Relaxed point defects in Zr4As3 (I-43d)

Each is one defect in a periodic cell, named by the atoms that it adds and removes. Nearby atoms may have rearranged, and its site needn't be the most stable one. Unless it was free, the lattice is the bulk crystal's, which may come from another functional.

One interstitial He atom (As24HeZr32), relaxed in r2SCAN with the lattice free:
57
Lattice="8.1796 8.1842 0.0539 8.1796 0.0538 8.1845 -16.3593 -16.4759 -16.4767" pbc="T T T"
As -11.278 -12.307 -14.417
Zr -8.747 -11.723 -12.912
Zr -7.609 -8.804 -12.939
Zr -4.627 -8.815 -11.787
As -4.13 -6.188 -11.307
Zr -9.703 -14.922 -10.91
As -7.143 -8.243 -10.375
As -9.227 -12.323 -10.319
Zr -6.713 -10.847 -9.769
As -4.095 -10.281 -9.297
Zr -4.626 -7.673 -8.829
Zr -3.525 -4.699 -8.778
As -6.13 -13.323 -8.274
As -2.039 -7.195 -8.241
Zr -7.477 -7.705 -7.846
Zr -0.568 -4.739 -7.672
Zr 0.571 -7.657 -7.646
As -0.052 -2.163 -7.314
Zr -5.613 -10.794 -6.801
Zr -2.631 -9.666 -6.768
As -5.119 -8.204 -6.199
As -3.098 -4.156 -6.167
Zr -2.63 -6.743 -5.631
Zr 2.577 -5.58 -5.607
As -0.035 -6.121 -5.147
Zr -0.551 -3.481 -4.708
Zr 0.702 -0.518 -4.5
As -2.039 -9.214 -4.159
As 2.049 -3.043 -4.123
Zr -3.524 -11.71 -3.621
Zr 3.554 -0.55 -3.516
As 4.085 2.058 -3.048
Zr -1.492 -6.707 -2.641
Zr 1.449 -5.557 -2.644
As -1.036 -4.085 -2.081
As 1.038 0.019 -1.971
Zr 1.448 -2.614 -1.517
Zr 6.656 -1.486 -1.489
As 4.049 -2.036 -1.038
Zr 3.553 0.592 -0.558
Zr 4.675 3.529 -0.535
As 2.048 -5.126 -0.038
As 6.178 1.026 0.054
Zr 7.628 3.496 0.6
As 8.145 6.136 1.04
Zr 2.577 -2.591 1.447
Zr 5.428 -1.516 1.441
As 3.021 0.034 2.039
He 7.699 0.032 2.038
Zr 5.428 1.583 2.636
Zr 10.746 2.624 2.641
As 8.128 2.177 3.207
As 6.178 -0.958 4.025
As 10.229 5.153 4.114
Zr 4.675 -3.46 4.613
Zr 9.646 2.676 5.608
Zr 6.688 -1.41 6.666
